Relaxed structures from a DFT study of these cases:
- tris(dimethylamino)silane adsorbed on a full inhibitor layer of (dimethylamino)trimethylsilane (bound by SiMe3(NMe2) + H* → SiC3H9* + C2H7N; 2.8 per nm²) on amorphous SiO2 with 4.1 OH per nm²
- the reaction O-H* + SiH(NMe2)3 → O-SiH(NMe2)2* + HNMe2 (SiH(NMe2)3 = tris(dimethylamino)silane) at a full inhibitor layer of (dimethylamino)trimethylsilane (bound by SiMe3(NMe2) + H* → SiC3H9* + C2H7N; 2.8 per nm²) on amorphous SiO2 with 4.1 OH per nm²
- the reaction O-[C3H9Si]* + SiH(NMe2)3 → O-SiH(NMe2)2* + [C3H9Si]NMe2 (SiH(NMe2)3 = tris(dimethylamino)silane) at a full inhibitor layer of (dimethylamino)trimethylsilane (bound by SiMe3(NMe2) + H* → SiC3H9* + C2H7N; 2.8 per nm²) on amorphous SiO2 with 4.1 OH per nm²
- tris(dimethylamino)silane adsorbed on a full inhibitor layer of (dimethylamino)trimethylsilane (bound by SiMe3(NMe2) + H* → SiC3H9* + C2H7N; 2.8 per nm²), less one molecule per cell, on amorphous SiO2 with 4.1 OH per nm²
- the reaction O-H* + SiH(NMe2)3 → O-SiH(NMe2)2* + HNMe2 (SiH(NMe2)3 = tris(dimethylamino)silane) at a full inhibitor layer of (dimethylamino)trimethylsilane (bound by SiMe3(NMe2) + H* → SiC3H9* + C2H7N; 2.8 per nm²), less one molecule per cell, on amorphous SiO2 with 4.1 OH per nm²
- the reaction O-[C3H9Si]* + SiH(NMe2)3 → O-SiH(NMe2)2* + [C3H9Si]NMe2 (SiH(NMe2)3 = tris(dimethylamino)silane) at a full inhibitor layer of (dimethylamino)trimethylsilane (bound by SiMe3(NMe2) + H* → SiC3H9* + C2H7N; 2.8 per nm²), less one molecule per cell, on amorphous SiO2 with 4.1 OH per nm²

They can include metastable forms and reference structures, such as a clean host or a free molecule. Learned potentials proposed many of the starting structures, and made any amorphous part.

A slab (C16H56N2O60Si34), relaxed in r2SCAN+rVV10 with the first 34 atoms held:
168
Lattice="12.0481 0 0 -0.1842 12.0409 0 0 0 30" pbc="T T F"
H 6.495 8.504 6
H 1.397 2.37 6.221
H 5.891 4.253 6.189
H 11.44 11.547 6.235
O 0.269 11.591 6.618
O 0.771 2.226 6.933
O 8.161 3.645 7.092
H 10.633 4.226 7.212
Si 6.606 3.958 7.436
Si 6.571 8.685 7.449
Si 0.771 0.764 7.654
O 7.192 10.182 7.744
H 2.94 4.14 7.884
Si 9.444 3.98 8.027
O 5.941 2.668 8.148
O 7.549 7.546 8.092
O 5.076 8.57 8.086
O 2.237 0.405 8.21
O 6.488 5.182 8.481
O 9.145 0.083 8.704
O 11.695 0.874 8.784
O 9.067 5.368 8.81
O 3.884 10.753 8.875
O 9.703 2.679 8.951
Si 7.654 6.183 8.968
Si 7.948 10.878 9.001
Si 3.326 0.06 9.346
Si 10.2 1.178 9.301
Si 4.285 9.267 9.312
O 8.806 9.659 9.647
O 2.968 8.441 9.835
O 6.863 11.426 10.101
O 5.329 9.28 10.562
O 2.308 11.819 10.685
Si 3.023 4.303 9.321
O 3.05 5.898 9.458
Si 5.354 2.508 9.646
O 4.47 1.157 9.659
O 4.375 3.733 9.999
O 1.788 3.611 10.109
O 7.375 6.4 10.569
Si 2.856 7.022 10.57
O 6.576 2.607 10.699
O 10.363 1.117 10.909
Si 9.202 9.486 11.216
O 1.4 6.77 11.254
O 10.653 10.097 11.495
Si 1.343 3.338 11.643
O 11.773 3.3 11.586
O 4.126 7.044 11.593
O 9.075 3.205 11.67
O 9.048 7.965 11.708
Si 7.116 11.484 11.709
Si 10.477 2.399 11.913
Si 7.646 2.464 11.892
Si 4.979 8.405 11.922
Si 7.715 7.078 12.008
Si 1.966 0.317 12.107
O 7.931 0.879 12.068
O 8.166 10.344 12.102
O 1.995 1.944 12.168
O 0.255 11.938 12.353
O 6.425 7.97 12.5
O 1.837 4.592 12.585
Si 1.236 6.109 12.734
O 5.881 11.231 12.723
Si 11.323 10.748 12.815
O 4.006 9.265 12.887
O 2.681 11.613 13.226
H 4.437 2.724 13.348
O 7.099 2.956 13.318
O 8.041 6.124 13.288
O 10.642 1.944 13.446
O 0.177 9.522 13.373
O 11.845 5.928 13.454
O 1.908 7.288 13.652
H 5.703 5.495 13.791
O 10.234 11.41 13.844
Si 3.325 10.302 13.928
H 3.064 3.276 14.292
H 4.035 5.673 14.313
Si 1.079 8.555 14.301
C 4.033 2.776 14.361
Si 5.88 11.389 14.355
Si 10.126 0.85 14.525
H 7.805 8.866 14.608
O 6.119 0.902 14.678
H 3.864 1.764 14.717
Si 7.18 2.109 14.712
C 5.056 5.5 14.668
Si 8.47 6.628 14.8
O 8.506 8.239 14.828
O 8.609 1.34 14.902
O 2.247 9.526 14.862
O 4.464 10.847 14.914
Si 11.55 6.324 15.024
O 7.03 10.569 15.14
O 9.976 6.179 15.165
H 5.34 6.33 15.313
O 0.016 7.863 15.303
H 1.908 0.858 15.383
Si 5.06 3.834 15.498
O 6.594 3.158 15.792
O 10.925 0.9 15.903
H 9.246 3.862 15.852
O 7.612 5.951 16.004
H 1.449 2.387 16.122
O 0.3 5.435 16.113
H 11.715 10.209 16.199
C 1.613 1.326 16.327
H 3.074 6.583 16.414
H 4.892 9.14 16.687
C 9.621 3.619 16.844
H 10.716 3.591 16.787
H 3.097 4.086 16.842
H 6.242 8.01 16.842
Si 6.994 10.39 16.827
H 9.25 9.367 16.881
Si 0.076 0.513 16.971
H 2.46 1.237 17.012
H 2.25 8.024 17.013
H 9.274 2.613 17.109
C 4.145 3.932 17.102
H 1.153 10.425 17.13
C 0.099 10.705 17.07
C 2.484 6.982 17.241
C 5.849 8.969 17.182
H 9.289 11.106 17.208
H 5.463 0.117 17.296
H 7.101 0.768 17.442
C 8.742 10.18 17.399
Si 8.001 5.814 17.613
Si 0.931 5.998 17.571
C 6.295 11.929 17.623
H 4.208 3.011 17.684
H 4.471 4.771 17.715
N 9.165 4.588 17.809
H 11.526 7.991 17.832
H 11.636 10.302 17.946
H 8.474 7.164 18.011
H 3.125 6.981 18.127
H 1.198 3.573 18.157
H 5.65 8.894 18.252
C 11.733 7.092 18.415
H 6.812 3.391 18.495
H 8.777 9.985 18.474
C 11.613 1.134 18.648
H 10.791 6.569 18.581
H 11.457 2.21 18.676
C 1.296 4.528 18.674
N 6.753 5.48 18.743
H 6.267 11.765 18.705
H 10.683 0.649 18.959
H 2.317 4.583 19.057
C 6.495 4.133 19.228
C 9.588 4.268 19.156
H 10.679 4.277 19.237
H 0.329 0.883 19.389
H 5.429 3.986 19.417
H 0.075 7.406 19.389
H 6.642 7.46 19.421
H 9.243 3.271 19.464
H 0.625 4.514 19.535
C 6.214 6.483 19.637
H 5.12 6.561 19.557
H 9.197 4.997 19.871
H 7.022 3.948 20.174
H 6.451 6.235 20.681

A slab (C18H63N3O60Si34), relaxed in r2SCAN+rVV10 with the first 34 atoms held:
178
Lattice="12.0481 0 0 -0.1842 12.0409 0 0 0 30" pbc="T T F"
H 6.495 8.504 6
H 1.397 2.37 6.221
H 5.891 4.253 6.189
H 11.44 11.547 6.235
O 0.269 11.591 6.618
O 0.771 2.226 6.933
O 8.161 3.645 7.092
H 10.633 4.226 7.212
Si 6.606 3.958 7.436
Si 6.571 8.685 7.449
Si 0.771 0.764 7.654
O 7.192 10.182 7.744
H 2.94 4.14 7.884
Si 9.444 3.98 8.027
O 5.941 2.668 8.148
O 7.549 7.546 8.092
O 5.076 8.57 8.086
O 2.237 0.405 8.21
O 6.488 5.182 8.481
O 9.145 0.083 8.704
O 11.695 0.874 8.784
O 9.067 5.368 8.81
O 3.884 10.753 8.875
O 9.703 2.679 8.951
Si 7.654 6.183 8.968
Si 7.948 10.878 9.001
Si 3.326 0.06 9.346
Si 10.2 1.178 9.301
Si 4.285 9.267 9.312
O 8.806 9.659 9.647
O 2.968 8.441 9.835
O 6.863 11.426 10.101
O 5.329 9.28 10.562
O 2.308 11.819 10.685
Si 3.018 4.324 9.339
O 2.996 5.907 9.574
O 4.476 1.163 9.665
Si 5.371 2.513 9.673
O 4.383 3.743 9.991
O 1.779 3.632 10.12
O 7.288 6.447 10.52
Si 2.803 7.066 10.657
O 6.551 2.613 10.814
O 10.327 1.087 10.899
Si 9.21 9.421 11.196
O 1.362 6.864 11.4
O 10.713 9.916 11.388
O 11.703 3.33 11.509
Si 1.274 3.393 11.639
O 4.065 7.122 11.689
O 9.004 7.914 11.718
Si 7.133 11.42 11.721
Si 10.526 2.312 11.934
O 9.074 3.106 11.91
O 7.961 0.806 12.049
Si 7.604 2.367 12.03
Si 7.63 7.079 11.968
Si 4.948 8.474 11.957
Si 1.914 0.38 12.051
O 8.231 10.322 12.096
O 0.215 11.925 12.081
O 1.932 2 12.164
O 6.395 8.003 12.504
O 1.688 4.635 12.62
Si 11.479 10.631 12.606
O 5.953 11.183 12.801
Si 1.159 6.161 12.874
O 3.985 9.409 12.88
O 0.51 9.503 13.041
O 7.894 5.946 13.074
O 2.542 11.722 13.244
O 10.968 1.784 13.387
O 7.089 2.658 13.543
H 9.469 3.927 13.497
O 11.779 6.072 13.663
O 10.458 11.217 13.728
O 1.925 7.256 13.826
Si 3.27 10.45 13.912
Si 1.145 8.638 14.251
Si 10.495 0.651 14.447
O 9.488 4.283 14.395
Si 8.615 5.649 14.502
Si 5.909 11.117 14.454
H 5.67 6.83 14.632
O 9.008 1.143 14.806
Si 7.542 1.778 14.864
H 4.678 2.019 14.902
O 9.618 6.889 14.85
H 4.112 7.64 14.868
O 2.27 9.605 14.876
O 4.352 11.112 14.876
O 6.629 0.465 15.023
H 1.272 2.449 14.991
H 0.129 3.785 15.017
H 1.868 4.091 15.135
Si 11.219 6.773 15.062
O 6.545 9.81 15.133
H 4.563 3.764 15.156
O -0.113 8.242 15.175
C 1.066 3.422 15.443
C 5.034 7.331 15.359
C 4.513 2.793 15.655
O 7.554 5.457 15.701
H 9.689 9.772 15.692
O 11.335 0.587 15.814
H 7.455 4.515 15.934
H 3.499 2.648 16.019
H 4.763 6.583 16.11
O 7.27 2.688 16.171
Si 5.892 8.721 16.25
H 8.564 10.939 16.395
H 2.487 5.689 16.532
O 11.573 6.099 16.5
H 1.116 10.756 16.515
C 9.497 10.395 16.564
H 8.13 7.768 16.791
Si 5.795 2.633 16.999
H 3.751 9.856 17.001
H 1.756 0.905 17.118
H 3.563 4.43 17.138
Si 10.879 11.525 17.059
H 10.693 2.302 17.202
H 5.089 0.291 17.318
Si 0.895 3.242 17.294
H 10.655 4.049 17.255
C 7.241 8.076 17.333
C 0.422 10.631 17.344
C 2.812 5.167 17.434
C 4.679 9.494 17.441
H 0.212 9.567 17.446
H 9.328 9.725 17.407
H 1.892 7.533 17.476
H 10.032 7.715 17.487
C 11.13 3.172 17.682
H 5.987 5.005 17.763
C 5.637 1.02 17.914
C 1.809 1.697 17.865
H 8.595 5.649 17.947
H 6.855 7.201 17.861
H 2.867 1.917 18.027
Si 11.096 6.803 17.953
H 5.135 10.303 18.015
H 6.621 0.601 18.143
N 1.674 4.586 18.132
H 3.321 5.889 18.075
H 7.527 8.816 18.083
C 5.903 4.021 18.229
H 4.426 8.704 18.156
H 0.925 10.975 18.247
C 1.657 7.854 18.489
H 9.552 0.797 18.569
H 1.943 8.905 18.578
C 10.485 0.239 18.666
H 10.897 3.131 18.745
H 1.427 1.298 18.807
H 6.789 3.86 18.848
N 0.256 7.687 18.772
H 5.104 1.151 18.859
H 5.037 4.03 18.891
C 8.979 5.352 18.923
H 8.929 4.257 18.98
N 10.335 5.812 19.109
H 11.218 0.881 19.152
H 2.284 7.285 19.188
H 10.11 11.429 19.33
C 2.007 4.293 19.517
H 2.886 3.638 19.627
H 8.307 5.762 19.691
H 0.057 9.475 19.869
H 1.171 3.796 20.014
C 11.888 8.404 19.964
H 2.218 5.218 20.067
H 10.815 8.288 20.133
C 10.896 5.414 20.376
H 10.883 4.322 20.497
H 11.927 5.75 20.459
H 0.36 8.037 20.86
H 10.32 5.838 21.211

A slab (C13H48N2O60Si33), relaxed in r2SCAN+rVV10 with the first 34 atoms held:
156
Lattice="12.0481 0 0 -0.1842 12.0409 0 0 0 30" pbc="T T F"
H 6.495 8.504 6
H 1.397 2.37 6.221
H 5.891 4.253 6.189
H 11.44 11.547 6.235
O 0.269 11.591 6.618
O 0.771 2.226 6.933
O 8.161 3.645 7.092
H 10.633 4.226 7.212
Si 6.606 3.958 7.436
Si 6.571 8.685 7.449
Si 0.771 0.764 7.654
O 7.192 10.182 7.744
H 2.94 4.14 7.884
Si 9.444 3.98 8.027
O 5.941 2.668 8.148
O 7.549 7.546 8.092
O 5.076 8.57 8.086
O 2.237 0.405 8.21
O 6.488 5.182 8.481
O 9.145 0.083 8.704
O 11.695 0.874 8.784
O 9.067 5.368 8.81
O 3.884 10.753 8.875
O 9.703 2.679 8.951
Si 7.654 6.183 8.968
Si 7.948 10.878 9.001
Si 3.326 0.06 9.346
Si 10.2 1.178 9.301
Si 4.285 9.267 9.312
O 8.806 9.659 9.647
O 2.968 8.441 9.835
O 6.863 11.426 10.101
O 5.329 9.28 10.562
O 2.308 11.819 10.685
Si 3.017 4.299 9.332
O 3.015 5.893 9.474
O 4.472 1.164 9.664
Si 5.364 2.515 9.659
O 4.385 3.745 9.992
O 1.807 3.59 10.15
O 7.307 6.47 10.514
Si 2.849 7.025 10.586
O 6.571 2.636 10.749
O 10.338 1.076 10.904
Si 9.196 9.49 11.221
O 1.408 6.769 11.3
O 10.667 10.05 11.516
O 11.768 3.233 11.582
O 4.131 7.043 11.593
Si 1.34 3.307 11.678
O 9.021 7.971 11.722
Si 7.099 11.485 11.714
O 9.081 3.159 11.819
Si 10.496 2.311 11.938
Si 4.981 8.404 11.922
Si 7.605 2.447 11.976
Si 7.673 7.097 11.952
Si 2 0.292 12.131
O 7.928 0.874 12.064
O 8.165 10.36 12.097
O 2.015 1.924 12.22
O 0.295 11.877 12.351
O 6.417 7.973 12.518
O 1.763 4.563 12.641
O 5.861 11.303 12.74
Si 1.21 6.097 12.775
Si 11.389 10.669 12.823
O 4.01 9.27 12.874
O 7.977 5.948 13.02
O 0.263 9.439 13.343
O 2.721 11.607 13.261
O 10.72 1.822 13.446
O 7.049 2.881 13.433
O 11.778 6.021 13.44
H 9.389 3.877 13.552
O 1.951 7.208 13.715
O 10.333 11.31 13.894
Si 3.371 10.288 13.956
Si 1.151 8.506 14.33
O 9.372 4.241 14.446
Si 5.916 11.382 14.388
Si 10.189 0.752 14.545
Si 8.62 5.681 14.481
H 4.209 3.187 14.701
O 6.091 0.892 14.822
O 8.648 1.18 14.838
Si 7.258 2.01 14.813
O 9.723 6.831 14.818
Si 11.302 6.51 14.941
O 2.314 9.476 14.88
H 4.849 4.814 14.976
O 7.145 10.562 14.994
O 4.524 10.784 14.952
H 1.749 1.599 15.09
O 0.077 7.868 15.355
C 4.381 3.953 15.463
H 9.612 9.051 15.631
O 7.516 5.675 15.653
H 3.402 4.268 15.832
H 0.994 2.953 15.938
H 7.35 4.762 15.941
O 10.922 0.871 15.953
H 0.427 10.59 16.011
C 1.45 1.968 16.076
O 6.968 2.959 16.094
O 11.615 5.43 16.097
H 6.494 7.76 16.143
C 9.315 9.579 16.536
Si 7.514 9.996 16.524
H 9.915 10.487 16.611
H 2.359 2.092 16.665
Si 5.479 3.322 16.827
H 9.846 3.784 16.786
Si 0.239 0.817 16.886
C 6.395 8.556 16.883
H 5.352 8.883 16.902
C 0.646 11.096 16.949
H 4.558 1.006 17.042
H 1.721 11.02 17.121
H 2.891 6.619 17.299
H 9.565 8.941 17.387
H 7.907 0.229 17.51
C 4.813 1.829 17.711
H 6.164 5.57 17.692
Si 11.739 5.737 17.724
H 0.135 10.541 17.74
C 9.648 3.936 17.846
H 1.597 7.718 17.811
C 7.189 11.35 17.763
H 6.124 11.575 17.834
H 11.262 7.131 17.914
H 6.631 8.122 17.859
H 2.676 4.156 18.021
H 8.744 4.551 17.951
C 5.822 4.624 18.112
C 2.168 6.833 18.1
H 3.917 2.11 18.272
H 9.436 2.957 18.291
N 1.276 5.711 18.339
H 5.547 1.474 18.437
N 10.797 4.543 18.501
C 11.83 1.335 18.607
H 11.58 2.395 18.662
H 4.902 4.819 18.668
H 6.568 4.272 18.829
C 1.962 4.514 18.774
H 7.525 11.032 18.754
H 10.973 0.751 18.954
H 1.246 3.715 18.965
H 2.738 7.074 19.005
H 0.61 1.138 19.294
H 2.523 4.706 19.698
C 10.645 4.611 19.945
H 9.734 5.152 20.237
H 10.58 3.602 20.369
H 11.501 5.114 20.397

A slab (C15H55N3O60Si33), relaxed in r2SCAN+rVV10 with the first 34 atoms held:
166
Lattice="12.0481 0 0 -0.1842 12.0409 0 0 0 32.5" pbc="T T F"
H 6.495 8.504 6
H 1.397 2.37 6.221
H 5.891 4.253 6.189
H 11.44 11.547 6.236
O 0.269 11.591 6.618
O 0.771 2.226 6.933
O 8.161 3.645 7.092
H 10.633 4.226 7.212
Si 6.606 3.958 7.436
Si 6.571 8.685 7.449
Si 0.771 0.764 7.654
O 7.192 10.182 7.744
H 2.94 4.14 7.884
Si 9.444 3.98 8.027
O 5.941 2.668 8.148
O 7.549 7.546 8.092
O 5.076 8.57 8.086
O 2.237 0.405 8.21
O 6.488 5.182 8.481
O 9.145 0.083 8.704
O 11.695 0.874 8.784
O 9.067 5.368 8.81
O 3.884 10.753 8.875
O 9.703 2.679 8.951
Si 7.654 6.183 8.968
Si 7.948 10.878 9.001
Si 3.326 0.06 9.347
Si 10.2 1.178 9.301
Si 4.285 9.267 9.312
O 8.806 9.659 9.647
O 2.968 8.441 9.835
O 6.863 11.426 10.101
O 5.329 9.28 10.562
O 2.308 11.819 10.685
Si 3.016 4.303 9.327
O 3.049 5.899 9.449
O 4.472 1.16 9.661
Si 5.356 2.514 9.655
O 4.374 3.739 9.992
O 1.798 3.621 10.15
O 7.292 6.451 10.518
Si 2.864 7.018 10.566
O 6.544 2.636 10.755
O 10.336 1.097 10.908
O 1.414 6.775 11.248
Si 9.216 9.477 11.209
O 11.737 3.276 11.547
O 10.697 10.014 11.49
O 4.14 7.037 11.583
O 9.041 3.185 11.74
Si 1.304 3.328 11.668
O 9.009 7.96 11.706
Si 7.116 11.47 11.72
Si 10.451 2.375 11.912
Si 7.67 7.079 11.946
Si 4.97 8.407 11.92
Si 7.601 2.462 11.962
Si 2 0.297 12.132
O 7.892 0.878 12.075
O 8.209 10.367 12.09
O 1.97 1.932 12.201
O 0.317 11.829 12.378
O 6.41 7.968 12.53
O 1.703 4.588 12.642
Si 1.174 6.137 12.725
Si 11.375 10.642 12.819
O 5.923 11.194 12.785
O 3.984 9.255 12.877
O 7.975 5.957 13.059
O 11.708 6.16 13.3
O 2.754 11.631 13.256
O 10.693 1.885 13.421
O 7.073 2.882 13.435
O 0.164 9.393 13.419
O 1.937 7.226 13.678
O 10.285 11.322 13.824
Si 3.352 10.288 13.955
Si 1.123 8.483 14.358
Si 5.935 11.315 14.43
Si 10.211 0.763 14.483
H 4.293 3.433 14.537
Si 8.325 6.175 14.637
H 5.145 4.97 14.742
O 9.695 7.043 14.727
O 6.089 0.847 14.785
O 8.669 1.162 14.826
Si 7.258 1.953 14.769
Si 11.225 6.536 14.833
H 6.619 7.584 14.819
O 2.255 9.515 14.874
H 1.888 1.847 15.033
O 4.527 10.722 14.96
H 0.731 3.194 15.079
O 7.135 10.547 15.163
C 4.571 4.201 15.264
O 8.681 4.812 15.423
O 7.087 6.936 15.357
O 0.124 7.745 15.403
H 3.647 4.661 15.623
C 1.3 2.492 15.692
H 7.999 4.178 15.735
O 11.042 0.832 15.839
O 11.365 5.261 15.81
H 10.526 4.777 15.886
O 7.004 2.912 16.051
H 9.476 8.829 16.173
H 1.997 3.085 16.287
H 2.833 6.774 16.402
H 10.108 10.464 16.389
Si 5.532 3.483 16.685
H 4.451 1.245 16.781
Si 0.177 1.5 16.788
C 9.382 9.74 16.762
Si 7.652 10.394 16.757
H 1.351 11.469 16.832
H 4.509 7.029 16.911
H 3.333 8.349 17.04
C 3.463 7.262 17.15
H 6.464 8.258 17.192
H 8.563 0.682 17.332
C 4.608 2.074 17.474
H 6.537 5.589 17.522
C 1.085 0.083 17.583
H 6.82 0.484 17.56
H 10.71 3.276 17.619
H 1.484 5.041 17.618
H 0.004 8.94 17.661
C 6.505 9.241 17.658
H 5.49 9.641 17.715
C 7.602 12.029 17.654
H 3.623 2.432 17.785
H 9.655 9.504 17.795
H 10.439 7 17.9
C 5.995 4.746 17.958
C 11.374 2.539 18.077
H 1.888 0.44 18.234
H 0.223 11.517 18.189
H 5.115 1.699 18.365
H 5.082 5.135 18.42
N 3.11 6.797 18.476
H 1.547 8.842 18.52
C 0.488 8.588 18.578
H 10.77 1.913 18.74
H 0.044 3.091 18.689
H 6.614 4.303 18.741
Si 1.594 6.026 18.727
H 6.87 9.108 18.681
H 7.757 11.826 18.718
C 10.981 6.751 18.823
N 0.317 7.165 18.76
H 10.914 5.671 18.969
H 2.58 3.533 19.336
H 4.924 7.287 19.419
H 0.055 9.149 19.421
C 3.845 7.447 19.538
H 3.682 8.537 19.558
H 10.454 7.241 19.655
N 1.536 5.128 20.188
C 2.273 3.893 20.319
H 3.543 7.04 20.505
H 1.657 3.113 20.787
H 3.181 4.009 20.929
H 0.482 6.562 21.275
C 1.017 5.627 21.441
H 0.321 4.907 21.891
H 1.815 5.812 22.175

A slab (C15H55N3O60Si33), relaxed in r2SCAN+rVV10 with the first 34 atoms held:
166
Lattice="12.0481 0 0 -0.1842 12.0409 0 0 0 32.5" pbc="T T F"
H 6.495 8.504 6
H 1.397 2.37 6.221
H 5.891 4.253 6.189
H 11.44 11.547 6.236
O 0.269 11.591 6.618
O 0.771 2.226 6.933
O 8.161 3.645 7.092
H 10.633 4.226 7.212
Si 6.606 3.958 7.436
Si 6.571 8.685 7.449
Si 0.771 0.764 7.654
O 7.192 10.182 7.744
H 2.94 4.14 7.884
Si 9.444 3.98 8.027
O 5.941 2.668 8.148
O 7.549 7.546 8.092
O 5.076 8.57 8.086
O 2.237 0.405 8.21
O 6.488 5.182 8.481
O 9.145 0.083 8.704
O 11.695 0.874 8.784
O 9.067 5.368 8.81
O 3.884 10.753 8.875
O 9.703 2.679 8.951
Si 7.654 6.183 8.968
Si 7.948 10.878 9.001
Si 3.326 0.06 9.347
Si 10.2 1.178 9.301
Si 4.285 9.267 9.312
O 8.806 9.659 9.647
O 2.968 8.441 9.835
O 6.863 11.426 10.101
O 5.329 9.28 10.562
O 2.308 11.819 10.685
Si 3.015 4.303 9.326
O 3.047 5.899 9.449
O 4.472 1.16 9.661
Si 5.357 2.515 9.657
O 4.374 3.739 9.992
O 1.796 3.619 10.147
O 7.29 6.451 10.517
Si 2.863 7.018 10.567
O 6.542 2.638 10.761
O 10.338 1.099 10.907
Si 9.211 9.478 11.212
O 1.415 6.77 11.253
O 10.691 10.017 11.499
O 11.738 3.275 11.553
O 4.139 7.038 11.584
O 9.043 3.186 11.746
Si 1.306 3.326 11.666
O 9.007 7.96 11.704
Si 7.114 11.475 11.72
Si 10.453 2.373 11.916
Si 7.669 7.079 11.944
Si 4.971 8.407 11.919
Si 7.602 2.462 11.966
Si 1.996 0.295 12.13
O 7.901 0.879 12.071
O 8.201 10.366 12.092
O 1.971 1.929 12.197
O 0.313 11.829 12.375
O 6.41 7.968 12.529
O 1.717 4.581 12.641
Si 1.183 6.127 12.73
Si 11.38 10.638 12.825
O 5.917 11.218 12.786
O 3.991 9.259 12.876
O 7.972 5.956 13.055
O 11.722 6.134 13.317
O 2.748 11.629 13.254
O 10.694 1.877 13.423
O 7.076 2.875 13.444
O 0.179 9.388 13.41
O 1.946 7.22 13.678
O 10.302 11.315 13.847
Si 3.353 10.289 13.953
Si 1.132 8.478 14.356
Si 5.928 11.327 14.431
Si 10.218 0.761 14.494
Si 8.337 6.181 14.628
H 4.268 3.55 14.709
O 9.707 7.048 14.707
O 6.088 0.854 14.811
O 8.671 1.146 14.827
Si 7.267 1.95 14.78
H 5.23 5.03 14.836
Si 11.234 6.538 14.842
H 6.651 7.612 14.833
H 1.833 1.835 14.862
O 2.266 9.506 14.871
O 4.519 10.738 14.958
O 7.123 10.54 15.154
H 0.83 3.244 15.257
C 4.638 4.309 15.404
O 8.703 4.82 15.41
O 7.112 6.951 15.361
O 0.133 7.747 15.401
C 1.388 2.405 15.681
H 8.033 4.172 15.718
H 3.77 4.838 15.805
O 11.039 0.861 15.854
H 10.525 4.793 15.914
O 11.361 5.284 15.85
O 7.047 2.914 16.064
H 2.209 2.823 16.267
H 9.98 10.219 16.349
H 2.973 7.236 16.403
H 9.271 8.607 16.365
H 1.427 11.301 16.447
Si 0.302 1.339 16.747
Si 5.643 3.553 16.773
C 9.235 9.587 16.838
Si 7.549 10.341 16.771
H 1.708 5.202 16.909
H 4.438 1.386 16.951
H 6.139 8.314 17.12
C 1.023 11.854 17.298
H 8.611 0.568 17.357
H 6.853 0.506 17.535
H 6.711 5.667 17.51
C 3.031 7.455 17.48
H 5.269 9.796 17.54
C 4.709 2.194 17.635
H 3.032 8.54 17.602
C 6.24 9.295 17.584
C 7.59 11.979 17.663
H 4.003 7.077 17.832
H 2.049 0.075 17.946
H 11.207 3.217 17.88
H 9.54 9.471 17.882
H 0.376 11.171 17.853
C 6.266 4.799 18
C 1.811 5.438 17.977
H -0.056 8.681 18.046
H 3.784 2.605 18.051
C 11.684 2.288 18.203
N 1.931 6.858 18.202
H 10.207 7.023 18.164
H 2.697 4.901 18.356
H 5.279 1.772 18.465
H 0.931 5.044 18.482
H 5.445 5.156 18.627
H 6.485 9.14 18.638
H 10.944 1.697 18.75
H 7.015 4.35 18.658
H 7.698 11.774 18.733
H 10.395 5.365 18.753
H 0.434 2.553 18.901
Si 0.726 7.813 18.965
C 10.37 6.422 19.061
H 9.502 6.552 19.722
N 11.589 6.83 19.722
N 1.554 8.853 20.048
H -0.106 10.122 20.148
H 3.31 7.731 20.178
H 3.531 9.472 20.441
H 1.439 10.908 20.513
C 2.86 8.62 20.62
C 0.863 9.981 20.632
H -0.029 5.011 20.735
C 11.873 6.086 20.928
H 0.731 6.47 21.402
H 11.05 6.178 21.648
H 2.806 8.471 21.709
H 0.682 9.838 21.707
